Relaxed structures from a DFT study of a free-standing 0.61 nm thick (110) film of NiAl (Pm-3m); 3 atomic layers, with 8.6 O atoms/nm² adsorbed in an ordered layer on the top face

They can include metastable forms, forms that only their symmetry keeps from distorting, and reference structures, such as a clean host or a free molecule. Many lattices were held, and may come from another functional.

A film (3 Al, 3 Ni and 1 O atoms), relaxed in PBEsol:
7
Lattice="2.8616 0 0 0 4.0469 0 0 0 19" pbc="T T F"
Al 1.469 2.056 7.399
Ni 0.038 0.044 7.553
Al 1.469 0.002 9.437
Ni 0.037 2.03 9.555
Ni 0.039 3.884 11.3
Al 1.471 1.927 11.839
O 0.041 1.234 12.643

A film (3 Al, 3 Ni and 1 O atoms), relaxed in PBEsol:
7
Lattice="2.8616 0 0 0 4.0469 0 0 0 19" pbc="T T F"
Al 1.399 2.118 7.444
Ni 2.83 0.098 7.618
Al 1.401 0.092 9.507
Ni 2.833 2.118 9.594
Ni 2.834 3.972 11.483
Al 1.404 2.115 11.636
O 1.403 0.665 12.611

A film (3 Al, 3 Ni and 1 O atoms), relaxed in r2SCAN:
7
Lattice="2.8616 0 0 0 4.0469 0 0 0 19" pbc="T T F"
Al 1.435 1.858 7.38
Ni 0.004 3.87 7.526
Al 1.435 3.911 9.408
Ni 0.004 1.884 9.522
Ni 0.004 0.041 11.272
Al 1.435 2 11.822
O 0.004 2.673 12.611
